Relaxed structures from a DFT study of CoCp2 adsorbed on hydroxylated α-Al2O3(0001), with 15.3 bridging OH per nm²

They can include metastable forms and reference structures, such as a clean host or a free molecule. Learned potentials proposed many of the starting structures, and made any amorphous part.

A slab (Al49C10CoH31O84, net moment 1 μB), relaxed in r2SCAN+rVV10 with the first 35 atoms held:
175
Lattice="12.5758 0 0 -6.2879 10.891 0 0 0 28" pbc="T T F"
Al 0.001 0 5
Al 8.085 1.556 5
Al 3.594 3.112 5
Al -0.897 4.668 5
Al 7.187 6.224 5
Al 2.696 7.78 5
Al -1.796 9.335 5
O 11.002 0.59 5.137
O 1.299 1.069 5.137
O 3.871 1.453 5.137
O 6.511 2.146 5.137
O 9.383 2.625 5.137
O -0.621 3.009 5.137
O 2.019 3.702 5.137
O 4.892 4.181 5.137
O 7.464 4.565 5.137
O -2.472 5.258 5.137
O 0.401 5.737 5.137
O 2.972 6.121 5.137
O 5.612 6.814 5.137
O -4.091 7.293 5.137
O -1.519 7.677 5.137
O 1.121 8.369 5.137
O 3.994 8.848 5.137
O 6.565 9.233 5.137
O -3.37 9.925 5.137
O -0.498 10.404 5.137
O 2.074 10.789 5.137
Al 5.391 1.038 6.002
Al 0.899 2.594 6.002
Al 8.984 4.149 6.002
Al 4.492 5.705 6.002
Al 0.001 7.261 6.002
Al -4.49 8.817 6.002
Al 3.594 10.373 6.002
Al 2.696 0.52 6.281
Al 10.78 2.075 6.281
Al 6.289 3.631 6.282
Al 1.797 5.187 6.282
Al -2.694 6.742 6.281
Al 5.39 8.298 6.281
Al 0.899 9.854 6.281
O 4.276 0.066 7.281
O 6.789 0.559 7.278
O 9.597 0.933 7.279
O -0.216 1.622 7.28
O 2.298 2.116 7.278
O 5.107 2.489 7.279
O 7.868 3.178 7.281
O 10.382 3.671 7.278
O 0.616 4.045 7.279
O 3.377 4.733 7.282
O 5.891 5.227 7.279
O 8.7 5.601 7.279
O -1.114 6.289 7.281
O 1.4 6.782 7.279
O 4.208 7.157 7.28
O 6.97 7.845 7.281
O -3.092 8.339 7.279
O -0.283 8.712 7.279
O 2.479 9.401 7.282
O 4.992 9.894 7.278
O -4.774 10.268 7.278
Al 0.002 -0.001 8.148
Al -1.794 9.334 8.15
Al 8.086 1.556 8.151
Al 3.595 3.11 8.153
Al -0.897 4.667 8.152
Al 7.188 6.223 8.151
Al 2.696 7.778 8.152
Al 5.388 1.038 8.612
Al 0.896 2.595 8.611
Al 8.981 4.152 8.612
Al 4.489 5.706 8.613
Al -0.002 7.261 8.613
Al -4.492 8.818 8.611
Al 3.59 10.374 8.611
O 8.362 0.121 9.466
O 11.183 0.476 9.468
O 1.115 0.965 9.462
O 3.87 1.678 9.465
O 6.695 2.034 9.469
O 9.197 2.521 9.466
O -0.623 3.235 9.462
O 2.203 3.589 9.474
O 4.707 4.077 9.468
O 7.462 4.789 9.464
O -2.289 5.146 9.469
O 0.215 5.633 9.468
O 2.972 6.345 9.467
O 5.796 6.702 9.47
O 8.299 7.187 9.466
O -1.522 7.9 9.463
O 1.306 8.257 9.469
O 3.808 8.745 9.468
O 6.565 9.456 9.463
O -3.188 9.816 9.469
O -0.682 10.298 9.465
Al 2.695 0.519 10.391
Al 10.779 2.075 10.385
Al 6.292 3.63 10.388
Al 1.798 5.186 10.392
Al -2.692 6.741 10.393
Al 5.39 8.299 10.384
Al 0.901 9.852 10.39
Al 12.557 0.021 10.715
Al 8.063 1.575 10.723
Al 3.575 3.134 10.726
Al -0.921 4.689 10.724
Al 7.166 6.243 10.723
Al 2.674 7.8 10.724
Al -1.815 9.352 10.718
O 6.937 0.444 11.61
H 4.841 0.601 11.633
O 9.603 1.103 11.579
O -0.421 1.55 11.602
O 2.459 1.999 11.621
H 0.323 2.176 11.616
O 5.117 2.658 11.569
O 7.664 3.098 11.628
O -2.045 3.556 11.612
O 0.62 4.211 11.574
O 3.172 4.655 11.632
O 6.043 5.114 11.614
O 8.706 5.77 11.57
O -1.324 6.209 11.627
O 1.551 6.667 11.613
O 4.218 7.329 11.573
O 6.774 7.774 11.622
O -2.95 8.231 11.599
H 7.531 8.386 11.604
O -0.276 8.876 11.565
O 2.273 9.321 11.631
O 5.154 9.78 11.624
O -4.772 10.452 11.58
O -2.205 10.881 11.618
H 8.418 3.712 11.65
H 3.925 5.271 11.655
H -0.576 6.83 11.656
H 3.022 9.939 11.661
H 7.326 0.159 12.44
H 2.871 1.685 12.431
H -1.653 3.28 12.445
H 6.441 4.828 12.439
H 1.944 6.384 12.442
H 5.591 9.475 12.424
H 9.744 1.41 12.475
H 5.285 2.915 12.475
H 0.768 4.483 12.48
H 8.887 6.008 12.48
H 4.371 7.612 12.475
H -2.618 7.978 12.464
H -0.109 9.108 12.479
H -4.677 10.722 12.498
H -2.883 10.212 13.626
H 1.124 2.11 13.74
H 11.664 0.391 13.794
H 7.616 8.496 13.772
C -3.353 9.843 14.529
C 0.694 1.667 14.626
C -4.438 8.946 14.605
C -0.381 0.76 14.658
Co -4.97 10.757 15.545
C -3.01 10.216 15.876
C 11.964 0.406 16.035
C 1.133 1.871 15.982
C -4.752 8.755 15.998
H 4.058 0.02 16.15
H 1.955 2.502 16.284
H 7.027 8.133 16.378
H 4.926 10.604 16.384
C -3.813 9.471 16.78
C 0.265 1.163 16.854
H 0.337 1.115 17.929
H -3.792 9.535 17.856

A slab (Al49C10CoH31O84, net moment 1 μB), relaxed in r2SCAN+rVV10 with the first 35 atoms held:
175
Lattice="12.5758 0 0 -6.2879 10.891 0 0 0 28" pbc="T T F"
Al 0.001 0 5
Al 8.085 1.556 5
Al 3.594 3.112 5
Al -0.897 4.668 5
Al 7.187 6.224 5
Al 2.696 7.78 5
Al -1.796 9.335 5
O 11.002 0.59 5.137
O 1.299 1.069 5.137
O 3.871 1.453 5.137
O 6.511 2.146 5.137
O 9.383 2.625 5.137
O -0.621 3.009 5.137
O 2.019 3.702 5.137
O 4.892 4.181 5.137
O 7.464 4.565 5.137
O -2.472 5.258 5.137
O 0.401 5.737 5.137
O 2.972 6.121 5.137
O 5.612 6.814 5.137
O -4.091 7.293 5.137
O -1.519 7.677 5.137
O 1.121 8.369 5.137
O 3.994 8.848 5.137
O 6.565 9.233 5.137
O -3.37 9.925 5.137
O -0.498 10.404 5.137
O 2.074 10.789 5.137
Al 5.391 1.038 6.002
Al 0.899 2.594 6.002
Al 8.984 4.149 6.002
Al 4.492 5.705 6.002
Al 0.001 7.261 6.002
Al -4.49 8.817 6.002
Al 3.594 10.373 6.002
Al 2.696 0.519 6.28
Al 10.78 2.075 6.281
Al 6.289 3.631 6.281
Al 1.797 5.187 6.281
Al -2.694 6.742 6.281
Al 5.39 8.299 6.281
Al 0.899 9.854 6.281
O 4.275 0.065 7.28
O 6.789 0.56 7.278
O 9.598 0.933 7.279
O -0.216 1.622 7.28
O 2.298 2.116 7.277
O 5.107 2.489 7.277
O 7.868 3.177 7.282
O 10.381 3.671 7.278
O 0.615 4.045 7.279
O 3.377 4.734 7.28
O 5.891 5.228 7.278
O 8.699 5.601 7.279
O -1.114 6.288 7.281
O 1.399 6.782 7.279
O 4.208 7.157 7.28
O 6.97 7.845 7.282
O -3.092 8.338 7.277
O -0.283 8.711 7.278
O 2.479 9.401 7.281
O 4.993 9.894 7.279
O -4.775 10.268 7.278
Al 0.002 0 8.149
Al 3.596 3.111 8.148
Al -1.795 9.333 8.149
Al 8.086 1.555 8.152
Al -0.897 4.666 8.152
Al 7.188 6.222 8.152
Al 2.696 7.778 8.153
Al 5.389 1.037 8.61
Al 0.896 2.596 8.61
Al 8.98 4.151 8.612
Al 4.489 5.707 8.612
Al -0.001 7.261 8.612
Al -4.494 8.817 8.611
Al 3.59 10.373 8.612
O 8.36 0.121 9.466
O 11.185 0.478 9.467
O 1.113 0.965 9.463
O 3.87 1.679 9.459
O 6.692 2.033 9.472
O 9.195 2.52 9.466
O -0.624 3.232 9.463
O 2.203 3.591 9.467
O 4.708 4.078 9.465
O 7.462 4.79 9.465
O -2.289 5.145 9.468
O 0.214 5.63 9.467
O 2.97 6.344 9.466
O 5.796 6.702 9.471
O 8.299 7.189 9.467
O -1.521 7.899 9.463
O 1.304 8.257 9.469
O 3.808 8.744 9.468
O 6.566 9.457 9.467
O -3.191 9.811 9.467
O -0.681 10.297 9.46
Al 2.697 0.518 10.386
Al 10.778 2.074 10.386
Al 6.291 3.631 10.389
Al 1.797 5.185 10.392
Al -2.693 6.741 10.388
Al 5.391 8.298 10.39
Al 0.899 9.852 10.39
Al 12.556 0.02 10.718
Al 8.062 1.576 10.725
Al 3.574 3.129 10.713
Al -0.92 4.688 10.723
Al 7.165 6.247 10.724
Al 2.673 7.799 10.725
Al -1.816 9.352 10.715
O 6.938 0.444 11.614
H 4.827 0.608 11.61
O 9.605 1.101 11.57
O -0.416 1.548 11.62
O 2.453 1.999 11.603
H 0.328 2.176 11.604
O 5.112 2.663 11.577
O 7.665 3.099 11.629
O -2.046 3.555 11.609
H 8.42 3.711 11.649
O 0.621 4.209 11.569
O 3.177 4.653 11.624
O 6.044 5.112 11.616
H 3.926 5.274 11.645
O 8.706 5.77 11.57
O -1.321 6.21 11.627
O 1.544 6.667 11.605
O 4.215 7.323 11.57
O 6.764 7.767 11.631
O -2.938 8.226 11.618
O -0.279 8.883 11.572
O 2.273 9.321 11.629
O 5.143 9.782 11.613
O -4.772 10.45 11.589
O -2.211 10.882 11.595
H -0.566 6.822 11.651
H 7.516 8.382 11.663
H 3.026 9.935 11.652
H 7.329 0.153 12.441
H -1.658 3.282 12.444
H 6.454 4.824 12.435
H -2.524 7.928 12.432
H 5.546 9.495 12.436
H 9.766 1.364 12.475
H 2.818 1.734 12.454
H 5.237 2.977 12.473
H 0.77 4.429 12.49
H 8.877 6.028 12.475
H 1.901 6.395 12.453
H 4.379 7.582 12.476
H -0.133 9.151 12.48
H -4.647 10.793 12.475
H 0.713 1.844 13.745
H 2.68 3.69 13.657
H 5.158 1.068 13.756
H -3.064 10.129 13.802
C 2.242 3.255 14.546
C 4.664 0.695 14.64
C 1.22 2.284 14.592
C -2.651 10.625 14.668
Co 2.939 1.524 15.548
C 2.632 3.53 15.903
C 4.906 1.111 15.995
C 0.968 1.977 15.977
C -3.035 10.433 16.043
H 3.413 4.215 16.201
H 0.247 1.257 16.334
H 5.624 1.856 16.302
H -3.81 9.766 16.388
C 1.782 2.809 16.784
C 4.098 0.329 16.865
H 4.051 0.41 17.939
H 1.831 2.805 17.861

A slab (Al49C10CoH31O84, net moment 1 μB), relaxed in r2SCAN+rVV10 with the first 35 atoms held:
175
Lattice="12.5758 0 0 -6.2879 10.891 0 0 0 28" pbc="T T F"
Al 0.001 0 5
Al 8.085 1.556 5
Al 3.594 3.112 5
Al -0.897 4.668 5
Al 7.187 6.224 5
Al 2.696 7.78 5
Al -1.796 9.335 5
O 11.002 0.59 5.137
O 1.299 1.069 5.137
O 3.871 1.453 5.137
O 6.511 2.146 5.137
O 9.383 2.625 5.137
O -0.621 3.009 5.137
O 2.019 3.702 5.137
O 4.892 4.181 5.137
O 7.464 4.565 5.137
O -2.472 5.258 5.137
O 0.401 5.737 5.137
O 2.972 6.121 5.137
O 5.612 6.814 5.137
O -4.091 7.293 5.137
O -1.519 7.677 5.137
O 1.121 8.369 5.137
O 3.994 8.848 5.137
O 6.565 9.233 5.137
O -3.37 9.925 5.137
O -0.498 10.404 5.137
O 2.074 10.789 5.137
Al 5.391 1.038 6.002
Al 0.899 2.594 6.002
Al 8.984 4.149 6.002
Al 4.492 5.705 6.002
Al 0.001 7.261 6.002
Al -4.49 8.817 6.002
Al 3.594 10.373 6.002
Al 2.696 0.519 6.281
Al 10.78 2.075 6.281
Al 6.289 3.631 6.28
Al 1.797 5.187 6.281
Al -2.694 6.743 6.281
Al 5.39 8.299 6.281
Al 0.899 9.854 6.281
O 4.275 0.066 7.282
O 6.789 0.559 7.277
O 9.598 0.932 7.278
O -0.216 1.621 7.282
O 2.298 2.115 7.278
O 5.106 2.489 7.278
O 7.868 3.177 7.28
O 10.382 3.671 7.278
O 0.615 4.044 7.279
O 3.377 4.733 7.28
O 5.891 5.227 7.277
O 8.7 5.601 7.278
O -1.115 6.289 7.282
O 1.398 6.782 7.278
O 4.208 7.156 7.279
O 6.97 7.845 7.28
O -3.092 8.339 7.279
O -0.284 8.712 7.279
O 2.479 9.4 7.281
O 4.992 9.894 7.279
O -4.775 10.268 7.28
Al 8.086 1.554 8.149
Al 3.594 3.111 8.149
Al 7.189 6.223 8.148
Al -0.897 4.666 8.152
Al 2.696 7.778 8.152
Al -1.795 9.333 8.152
Al -6.287 10.889 8.153
Al 5.386 1.037 8.611
Al 0.895 2.593 8.612
Al 8.981 4.149 8.61
Al 4.489 5.707 8.61
Al -0.003 7.262 8.612
Al -4.494 8.819 8.613
Al 3.591 10.372 8.612
O 8.359 0.12 9.463
O 11.185 0.477 9.469
O 1.113 0.964 9.468
O 3.87 1.677 9.467
O 6.69 2.031 9.468
O 9.199 2.517 9.46
O -0.623 3.233 9.466
O 2.202 3.589 9.467
O 4.706 4.076 9.463
O 7.463 4.79 9.459
O -2.291 5.145 9.472
O 0.212 5.632 9.466
O 2.969 6.343 9.463
O 5.796 6.703 9.467
O 8.3 7.189 9.466
O -1.521 7.901 9.465
O 1.304 8.257 9.468
O 3.807 8.742 9.467
O 6.563 9.455 9.466
O -3.187 9.814 9.471
O -0.684 10.3 9.468
Al 2.696 0.518 10.39
Al 10.78 2.072 10.39
Al 6.289 3.63 10.386
Al 1.794 5.185 10.385
Al -2.692 6.742 10.389
Al 5.389 8.296 10.392
Al 0.899 9.853 10.388
Al 12.553 0.019 10.725
Al 8.064 1.573 10.715
Al 3.572 3.131 10.717
Al -0.921 4.687 10.725
Al 7.167 6.24 10.714
Al 2.672 7.8 10.723
Al -1.818 9.358 10.725
O 6.943 0.446 11.618
O 9.602 1.104 11.572
O -0.422 1.541 11.629
O 2.448 2.003 11.613
O 5.107 2.67 11.589
O 7.669 3.103 11.595
O -2.046 3.556 11.614
H 8.419 3.721 11.609
O 0.622 4.212 11.57
O 3.177 4.66 11.618
O 6.045 5.11 11.602
H 3.921 5.288 11.602
O 8.704 5.773 11.577
O -1.319 6.21 11.629
O 1.547 6.667 11.609
H -0.564 6.823 11.649
O 4.213 7.321 11.57
O 6.768 7.763 11.627
O -2.94 8.223 11.616
H 7.517 8.383 11.648
O -0.277 8.882 11.57
O 2.272 9.322 11.627
O 5.137 9.778 11.606
O -4.768 10.435 11.57
O -2.22 10.879 11.632
H 4.821 0.602 11.663
H 0.331 2.156 11.652
H 3.027 9.933 11.651
H 7.359 0.148 12.432
H 2.851 1.716 12.435
H -1.654 3.264 12.441
H 1.934 6.394 12.445
H -2.531 7.935 12.436
H 9.748 1.371 12.48
H 5.231 3.017 12.475
H 0.783 4.477 12.475
H 6.407 4.843 12.454
H 8.835 6.081 12.474
H 4.361 7.541 12.49
H -0.107 9.14 12.475
H 5.495 9.505 12.453
H -4.604 10.694 12.476
H 4.26 4.913 13.729
H 6.232 6.757 13.673
H 6.776 2.304 13.782
H 8.708 4.139 13.775
C 8.206 3.755 14.65
C 4.762 5.345 14.583
C 5.786 6.315 14.555
C 7.179 2.792 14.656
Co 6.471 4.574 15.547
C 6.165 6.577 15.917
C 6.781 2.586 16.025
C 8.433 4.156 16.012
C 4.498 5.026 15.963
H 6.944 7.258 16.227
H 3.772 4.305 16.308
H 9.147 4.899 16.335
H 6.002 1.915 16.355
C 5.306 5.85 16.784
C 7.616 3.364 16.864
H 7.558 3.434 17.939
H 5.347 5.837 17.862

A slab (Al49C10CoH31O84, net moment 1 μB), relaxed in r2SCAN+rVV10 with the first 35 atoms held:
175
Lattice="12.5758 0 0 -6.2879 10.891 0 0 0 28" pbc="T T F"
Al 0.001 0 5
Al 8.085 1.556 5
Al 3.594 3.112 5
Al -0.897 4.668 5
Al 7.187 6.224 5
Al 2.696 7.78 5
Al -1.796 9.335 5
O 11.002 0.59 5.137
O 1.299 1.069 5.137
O 3.871 1.453 5.137
O 6.511 2.146 5.137
O 9.383 2.625 5.137
O -0.621 3.009 5.137
O 2.019 3.702 5.137
O 4.892 4.181 5.137
O 7.464 4.565 5.137
O -2.472 5.258 5.137
O 0.401 5.737 5.137
O 2.972 6.121 5.137
O 5.612 6.814 5.137
O -4.091 7.293 5.137
O -1.519 7.677 5.137
O 1.121 8.369 5.137
O 3.994 8.848 5.137
O 6.565 9.233 5.137
O -3.37 9.925 5.137
O -0.498 10.404 5.137
O 2.074 10.789 5.137
Al 5.391 1.038 6.002
Al 0.899 2.594 6.002
Al 8.984 4.149 6.002
Al 4.492 5.705 6.002
Al 0.001 7.261 6.002
Al -4.49 8.817 6.002
Al 3.594 10.373 6.002
Al 2.695 0.52 6.281
Al 10.781 2.075 6.28
Al 6.287 3.633 6.281
Al 1.798 5.187 6.282
Al -2.694 6.742 6.28
Al 5.39 8.298 6.282
Al 0.899 9.853 6.28
O 4.275 0.064 7.28
O 6.788 0.559 7.28
O 9.595 0.932 7.28
O -0.215 1.62 7.28
O 2.301 2.114 7.279
O 5.106 2.488 7.279
O 7.867 3.178 7.28
O 10.383 3.67 7.275
O 0.618 4.043 7.278
O 3.376 4.735 7.28
O 5.891 5.229 7.277
O 8.701 5.601 7.278
O -1.112 6.286 7.281
O 1.399 6.783 7.279
O 4.207 7.159 7.28
O 6.971 7.845 7.282
O -3.092 8.337 7.277
O -0.284 8.712 7.279
O 2.477 9.403 7.284
O 4.991 9.894 7.279
O -4.775 10.267 7.279
Al 8.083 1.559 8.146
Al -0.893 4.662 8.15
Al -1.797 9.333 8.145
Al -6.286 10.89 8.149
Al 3.595 3.115 8.157
Al 7.187 6.222 8.156
Al 2.696 7.778 8.155
Al 5.387 1.04 8.608
Al 0.905 2.592 8.613
Al 8.982 4.154 8.608
Al 4.489 5.711 8.615
Al 0 7.254 8.611
Al -4.497 8.814 8.611
Al 3.587 10.375 8.613
O 8.351 0.128 9.474
O 11.184 0.478 9.466
O 1.117 0.962 9.467
O 3.876 1.663 9.47
O 6.691 2.042 9.472
O 9.204 2.52 9.456
O -0.618 3.228 9.459
O 2.213 3.58 9.471
O 4.706 4.077 9.459
O 7.466 4.798 9.456
O -2.283 5.138 9.465
O 0.221 5.625 9.467
O 2.97 6.35 9.466
O 5.797 6.71 9.468
O 8.301 7.188 9.469
O -1.524 7.889 9.46
O 1.3 8.259 9.468
O 3.8 8.75 9.471
O 6.563 9.457 9.466
O -3.193 9.804 9.469
O -0.691 10.297 9.467
Al 2.701 0.512 10.395
Al 10.784 2.072 10.383
Al 6.293 3.667 10.392
Al 1.813 5.177 10.393
Al -2.694 6.721 10.388
Al 5.386 8.301 10.393
Al 0.887 9.854 10.376
Al 12.558 0.018 10.716
Al 8.077 1.599 10.706
Al 3.608 3.111 10.735
Al -0.908 4.68 10.72
Al 7.169 6.257 10.735
Al 2.663 7.81 10.731
Al -1.835 9.31 10.709
O 6.876 0.511 11.616
O 9.595 1.1 11.572
O -0.414 1.547 11.615
O 2.481 1.986 11.615
H 0.325 2.18 11.598
O 5.15 2.772 11.632
O 7.683 3.116 11.604
O -2.037 3.55 11.606
H 8.428 3.739 11.638
O 0.631 4.202 11.566
O 3.186 4.648 11.613
O 6.022 5.144 11.58
H 3.95 5.249 11.645
O 8.709 5.754 11.562
O -1.314 6.199 11.625
O 1.545 6.667 11.611
H -0.553 6.803 11.646
O 4.204 7.345 11.575
O 6.762 7.778 11.633
O -2.949 8.194 11.614
O -0.279 8.894 11.559
O 2.244 9.349 11.623
O 5.139 9.791 11.61
O -4.772 10.446 11.59
O -2.233 10.818 11.63
H 4.892 0.404 11.659
H 7.51 8.399 11.664
H 3 9.961 11.653
H 5.586 1.932 11.802
H -1.653 3.283 12.445
H 6.259 4.778 12.434
H -2.554 7.909 12.442
H 5.531 9.505 12.439
H 7.239 0.225 12.46
H 9.748 1.386 12.473
H 2.821 1.75 12.485
H 0.772 4.411 12.491
H 8.88 5.979 12.476
H 1.915 6.385 12.451
H 4.381 7.579 12.485
H -0.104 9.074 12.482
H -4.651 10.785 12.479
H 0.601 1.901 13.716
H 2.559 3.768 13.659
H 4.998 1.481 13.889
H -3.028 10.329 13.881
C 2.066 3.372 14.539
C 1.05 2.391 14.567
C 4.539 1.026 14.754
C -2.678 10.856 14.755
Co 2.768 1.724 15.612
C 0.774 2.105 15.945
C 2.367 3.735 15.903
C 4.752 1.437 16.12
C -3.095 10.663 16.113
H 3.111 4.457 16.205
H 0.066 1.371 16.302
H 5.41 2.233 16.436
H -3.83 9.945 16.446
C 1.521 3.002 16.764
C 3.97 0.617 16.961
H 1.52 3.034 17.842
H 3.892 0.687 18.035
